Relaxed structures from a DFT study of these cases:
- O in place of one Ir atom 0.6 Å below the Si-terminated IrSi(011) surface; axes b < a < c
- O in place of one Ir atom 0.8 Å below the Si-terminated IrSi(011) surface; axes b < a < c
- O in place of one Ir atom 3.5 Å below the Si-terminated IrSi(011) surface; axes b < a < c

They can include metastable forms, forms that only their symmetry keeps from distorting, and reference structures, such as a clean host or a free molecule. Many lattices were held, and may come from another functional. Learned potentials proposed many of the starting structures, and made any amorphous part.

A slab (31 Ir, 1 O and 32 Si atoms), relaxed in rev-vdW-DF2 with the first 20 atoms held:
64
Lattice="9.0045 0 0 -2.1388 8.7468 0 0 0 24.1" pbc="T T F"
Si 1.628 0.965 5.5
Si 7.384 2.563 5.5
Si 5.061 5.339 5.5
Si 1.812 6.936 5.5
Ir 3.87 0.513 6.288
Ir 8.356 0.492 6.288
Ir 2.784 4.865 6.288
Ir 7.303 4.887 6.288
Ir 0.675 2.987 6.55
Ir 5.194 3.008 6.55
Ir -0.377 7.381 6.55
Ir 4.108 7.36 6.55
Si 6.166 0.937 7.338
Si 2.918 2.535 7.338
Si 0.594 5.311 7.338
Si 6.351 6.908 7.338
Si 2.835 0.018 8.418
Si 8.591 1.615 8.418
Si 6.268 4.391 8.418
Si 3.02 5.989 8.418
Ir 2.974 8.303 9.231
Ir -0.459 3.923 9.255
Ir 3.998 3.916 9.252
Ir -1.579 8.296 9.26
Ir 6.42 2.073 9.449
Ir 0.855 6.441 9.445
Ir 1.892 2.028 9.487
Ir 5.322 6.412 9.483
Si 4.171 1.583 10.175
Si -1.399 5.961 10.185
Si 7.358 0.006 10.289
Si 1.79 4.36 10.261
Si 4.158 5.133 11.327
Si 1.888 7.844 11.34
Si 0.733 0.741 11.356
Si 7.439 3.477 11.353
Ir -0.42 7.377 12.048
Ir 5.124 3.039 12.063
Ir 3.047 1.128 12.207
Ir 0.642 3.044 12.192
Ir 6.453 5.528 12.211
Ir 4.1 7.411 12.203
Ir 7.551 1.173 12.409
Ir 1.971 5.533 12.376
Si 2.961 3.452 13.053
Si 6.429 7.834 13.08
Si 5.246 0.725 13.202
Si -0.324 5.091 13.256
Si 5.572 4.154 14.177
Si -0.048 8.345 14.246
Si 3.066 6.69 14.351
Si -0.353 2.551 14.494
Ir 2.003 2.051 14.673
Ir 5.401 6.448 14.779
Ir 8.858 0.182 15.147
Ir 6.265 2.026 15.128
Ir 0.899 6.19 15.151
Ir 4.253 0.102 15.269
Ir 7.606 4.517 15.297
Si 4.411 8.432 15.738
Si 4.011 2.526 15.834
Si 1.95 4.16 15.786
Si -1.334 6.856 15.882
O 3.363 3.851 16.719

A slab (31 Ir, 1 O and 32 Si atoms), relaxed in rev-vdW-DF2 with the first 20 atoms held:
64
Lattice="9.0045 0 0 -2.1388 8.7468 0 0 0 24.1" pbc="T T F"
Si 1.628 0.965 5.5
Si 7.384 2.563 5.5
Si 5.061 5.339 5.5
Si 1.812 6.936 5.5
Ir 3.87 0.513 6.288
Ir 8.356 0.492 6.288
Ir 2.784 4.865 6.288
Ir 7.303 4.887 6.288
Ir 0.675 2.987 6.55
Ir 5.194 3.008 6.55
Ir -0.377 7.381 6.55
Ir 4.108 7.36 6.55
Si 6.166 0.937 7.338
Si 2.918 2.535 7.338
Si 0.594 5.311 7.338
Si 6.351 6.908 7.338
Si 2.835 0.018 8.418
Si 8.591 1.615 8.418
Si 6.268 4.391 8.418
Si 3.02 5.989 8.418
Ir 3.998 3.915 9.24
Ir -1.577 8.275 9.223
Ir 2.956 8.306 9.22
Ir -0.475 3.923 9.265
Ir 1.879 2.035 9.445
Ir 6.411 2.069 9.523
Ir 0.845 6.434 9.454
Ir 5.315 6.381 9.47
Si 4.143 1.613 10.238
Si 1.811 4.358 10.244
Si -1.421 5.964 10.225
Si 5.22 8.681 10.211
Si 0.739 0.722 11.303
Si 1.881 7.835 11.322
Si 7.375 3.501 11.364
Si 4.198 5.025 11.375
Ir 0.634 3.022 12.109
Ir -0.414 7.4 12.081
Ir 7.498 1.168 12.231
Ir 4.104 7.366 12.16
Ir 3.048 1.124 12.264
Ir 6.468 5.531 12.264
Ir 5.141 3.047 12.409
Ir 1.981 5.5 12.369
Si 5.23 0.609 13.128
Si 2.903 3.431 13.137
Si -0.315 5.089 13.125
Si 6.413 7.897 13.083
Si -0.106 8.464 14.246
Si -0.413 2.45 14.251
Si 3.092 6.644 14.321
Si 5.383 4.187 14.692
Ir 6.361 1.914 14.827
Ir 1.938 2.086 14.789
Ir 5.431 6.522 14.792
Ir 0.84 6.295 14.999
Ir 4.27 0.05 15.244
Ir 8.819 0.217 15.229
Ir 7.703 4.513 15.185
Si 1.034 4.061 15.668
Si 3.996 2.343 15.753
Si -1.336 6.88 15.82
Si 4.394 8.44 15.774
O 4.401 3.9 16.126

A slab (31 Ir, 1 O and 32 Si atoms), relaxed in rev-vdW-DF2 with the first 20 atoms held:
64
Lattice="9.0045 0 0 -2.1388 8.7468 0 0 0 24.1" pbc="T T F"
Si 1.628 0.965 5.5
Si 7.384 2.563 5.5
Si 5.061 5.339 5.5
Si 1.812 6.936 5.5
Ir 3.87 0.513 6.288
Ir 8.356 0.492 6.288
Ir 2.784 4.865 6.288
Ir 7.303 4.887 6.288
Ir 0.675 2.987 6.55
Ir 5.194 3.008 6.55
Ir -0.377 7.381 6.55
Ir 4.108 7.36 6.55
Si 6.166 0.937 7.338
Si 2.918 2.535 7.338
Si 0.594 5.311 7.338
Si 6.351 6.908 7.338
Si 2.835 0.018 8.418
Si 8.591 1.615 8.418
Si 6.268 4.391 8.418
Si 3.02 5.989 8.418
Ir -0.468 3.929 9.243
Ir 2.976 8.306 9.218
Ir 3.995 3.92 9.257
Ir -1.575 8.283 9.257
Ir 6.42 2.079 9.425
Ir 1.89 2.019 9.485
Ir 0.859 6.435 9.465
Ir 5.323 6.409 9.5
Si 4.185 1.598 10.167
Si 1.787 4.343 10.245
Si -1.418 5.953 10.203
Si 7.357 0.012 10.287
Si 0.707 0.73 11.347
Si 4.171 5.137 11.341
Si 1.89 7.878 11.327
Si 7.446 3.461 11.355
Ir 5.135 3.034 12.057
Ir -0.408 7.396 12.053
Ir 3.012 1.18 12.165
Ir 0.686 3.032 12.174
Ir 4.093 7.432 12.211
Ir 6.445 5.522 12.262
Ir 1.963 5.59 12.34
Ir 7.57 1.166 12.404
Si 2.955 3.48 13.064
Si -0.281 5.123 13.056
Si 6.405 7.807 13.121
Si 5.23 0.747 13.172
Si 0.057 8.444 14.156
Si 5.302 4.139 14.253
Si 2.939 6.865 14.373
Si -0.327 2.502 14.465
Ir 1.985 1.988 14.71
Ir 5.338 6.48 14.907
Ir 6.35 2.028 15.005
Ir 7.616 4.583 14.987
Ir 2.998 4.613 15.134
Ir -0.017 0.073 15.181
Ir 4.248 0.176 15.254
Si 4.431 8.494 15.727
Si 4.059 2.565 15.829
Si 0.744 5.127 15.863
Si -1.305 6.744 15.904
O 0.16 6.487 16.768

A slab (31 Ir, 1 O and 32 Si atoms), relaxed in rev-vdW-DF2 with the first 20 atoms held:
64
Lattice="9.0045 0 0 -2.1388 8.7468 0 0 0 24.1" pbc="T T F"
Si 1.628 0.965 5.5
Si 7.384 2.563 5.5
Si 5.061 5.339 5.5
Si 1.812 6.936 5.5
Ir 3.87 0.513 6.288
Ir 8.356 0.492 6.288
Ir 2.784 4.865 6.288
Ir 7.303 4.887 6.288
Ir 0.675 2.987 6.55
Ir 5.194 3.008 6.55
Ir -0.377 7.381 6.55
Ir 4.108 7.36 6.55
Si 6.166 0.937 7.338
Si 2.918 2.535 7.338
Si 0.594 5.311 7.338
Si 6.351 6.908 7.338
Si 2.835 0.018 8.418
Si 8.591 1.615 8.418
Si 6.268 4.391 8.418
Si 3.02 5.989 8.418
Ir -0.482 3.932 9.222
Ir -1.564 8.283 9.244
Ir 2.953 8.307 9.219
Ir 3.997 3.917 9.25
Ir 1.888 2.035 9.474
Ir 6.422 2.061 9.452
Ir 0.85 6.423 9.467
Ir 5.317 6.408 9.457
Si 4.159 1.586 10.218
Si -1.426 5.955 10.219
Si 1.794 4.354 10.283
Si 5.236 8.732 10.266
Si 0.777 0.699 11.341
Si 7.495 3.45 11.348
Si 1.916 7.805 11.337
Si 4.217 5.057 11.357
Ir 5.204 2.985 12.13
Ir -0.373 7.364 12.116
Ir 0.712 3.006 12.188
Ir 4.155 7.366 12.157
Ir 3.099 1.106 12.291
Ir 6.514 5.48 12.296
Ir 7.609 1.121 12.383
Ir 2.01 5.524 12.435
Si 3.016 3.408 13.127
Si 6.435 7.776 13.134
Si 5.304 0.639 13.172
Si -0.27 5.072 13.187
Si -0.071 8.498 14.207
Si 5.567 4.084 14.279
Si 3.108 6.793 14.313
Si -0.324 2.422 14.359
Ir 2.043 2.043 14.934
Ir 5.458 6.381 14.941
Ir 6.389 1.916 14.988
Ir 8.851 0.13 15.192
Ir 3.256 4.57 15.169
Ir 4.354 0.056 15.319
Ir 7.798 4.563 15.299
O 0.45 7.437 15.547
Si 4.237 2.484 15.845
Si 1.021 4.089 15.758
Si -1.174 6.848 15.813
Si 4.454 8.351 15.869

A slab (31 Ir, 1 O and 32 Si atoms), relaxed in rev-vdW-DF2 with the first 20 atoms held:
64
Lattice="9.0045 0 0 -2.1388 8.7468 0 0 0 24.1" pbc="T T F"
Si 1.628 0.965 5.5
Si 7.384 2.563 5.5
Si 5.061 5.339 5.5
Si 1.812 6.936 5.5
Ir 3.87 0.513 6.288
Ir 8.356 0.492 6.288
Ir 2.784 4.865 6.288
Ir 7.303 4.887 6.288
Ir 0.675 2.987 6.55
Ir 5.194 3.008 6.55
Ir -0.377 7.381 6.55
Ir 4.108 7.36 6.55
Si 6.166 0.937 7.338
Si 2.918 2.535 7.338
Si 0.594 5.311 7.338
Si 6.351 6.908 7.338
Si 2.835 0.018 8.418
Si 8.591 1.615 8.418
Si 6.268 4.391 8.418
Si 3.02 5.989 8.418
Ir -0.483 3.918 9.234
Ir -1.556 8.289 9.243
Ir 4.01 3.921 9.289
Ir 2.931 8.312 9.259
Ir 0.805 6.43 9.393
Ir 1.909 2.056 9.489
Ir 6.405 2.068 9.499
Ir 5.309 6.425 9.454
Si -1.446 5.958 10.218
Si 4.122 1.563 10.256
Si 1.797 4.388 10.294
Si 5.272 8.742 10.253
Si 0.9 0.766 11.341
Si 1.892 7.614 11.272
Si 7.518 3.493 11.36
Si 4.22 5.084 11.363
O 4.153 1.264 12.006
Ir -0.341 7.441 12.015
Ir 0.761 3.012 12.192
Ir 4.123 7.381 12.167
Ir 7.6 1.169 12.32
Ir 5.212 3.135 12.251
Ir 6.577 5.53 12.336
Ir 2.02 5.498 12.441
Si 5.357 0.629 13.144
Si 6.468 7.84 13.103
Si 3.021 3.484 13.26
Si -0.248 5.11 13.254
Si 0.008 8.484 14.161
Si -0.278 2.493 14.329
Si 5.556 4.168 14.39
Si 3.154 6.801 14.361
Ir 6.447 1.972 14.948
Ir 2.065 2.051 14.931
Ir 5.49 6.471 14.979
Ir 0.903 6.339 15.104
Ir 4.302 0.137 15.168
Ir 8.907 0.209 15.153
Ir 7.782 4.514 15.33
Ir 3.329 4.573 15.347
Si 4.284 2.459 15.828
Si -1.27 6.911 15.819
Si 4.475 8.473 15.788
Si 1.046 4.05 15.858

A slab (31 Ir, 1 O and 32 Si atoms), relaxed in rev-vdW-DF2 with the first 20 atoms held:
64
Lattice="9.0045 0 0 -2.1388 8.7468 0 0 0 24.1" pbc="T T F"
Si 1.628 0.965 5.5
Si 7.384 2.563 5.5
Si 5.061 5.339 5.5
Si 1.812 6.936 5.5
Ir 3.87 0.513 6.288
Ir 8.356 0.492 6.288
Ir 2.784 4.865 6.288
Ir 7.303 4.887 6.288
Ir 0.675 2.987 6.55
Ir 5.194 3.008 6.55
Ir -0.377 7.381 6.55
Ir 4.108 7.36 6.55
Si 6.166 0.937 7.338
Si 2.918 2.535 7.338
Si 0.594 5.311 7.338
Si 6.351 6.908 7.338
Si 2.835 0.018 8.418
Si 8.591 1.615 8.418
Si 6.268 4.391 8.418
Si 3.02 5.989 8.418
Ir -0.476 3.916 9.214
Ir 3.993 3.926 9.241
Ir -1.568 8.287 9.25
Ir 2.943 8.284 9.275
Ir 0.803 6.43 9.403
Ir 5.308 6.416 9.435
Ir 1.913 2.044 9.487
Ir 6.402 2.041 9.471
Si 7.544 5.928 10.187
Si 5.252 8.732 10.243
Si 1.79 4.379 10.286
Si 4.114 1.6 10.414
Si 7.519 3.48 11.327
Si 4.182 5.132 11.318
Si 1.803 7.682 11.326
Si 0.878 0.749 11.353
O 3.909 0.589 11.914
Ir 5.208 3.12 12.021
Ir -0.474 7.354 11.991
Ir 4.129 7.401 12.091
Ir 0.75 2.998 12.183
Ir 7.558 1.186 12.315
Ir 6.539 5.498 12.31
Ir 2.029 5.502 12.447
Si 3.046 3.288 13.048
Si 5.251 0.867 13.078
Si 6.4 7.83 13.087
Si -0.27 5.09 13.227
Si -0.054 8.454 14.141
Si 5.559 4.091 14.246
Si -0.326 2.451 14.32
Si 3.115 6.858 14.272
Ir 2.019 2.03 14.839
Ir 5.443 6.428 14.9
Ir 4.274 0.158 15.125
Ir 8.861 0.169 15.147
Ir 6.444 1.968 15.078
Ir 3.293 4.55 15.078
Ir 0.87 6.339 15.055
Ir 7.751 4.492 15.3
Si 4.428 8.435 15.739
Si 4.235 2.497 15.76
Si 1.04 4.043 15.763
Si -1.314 6.873 15.785
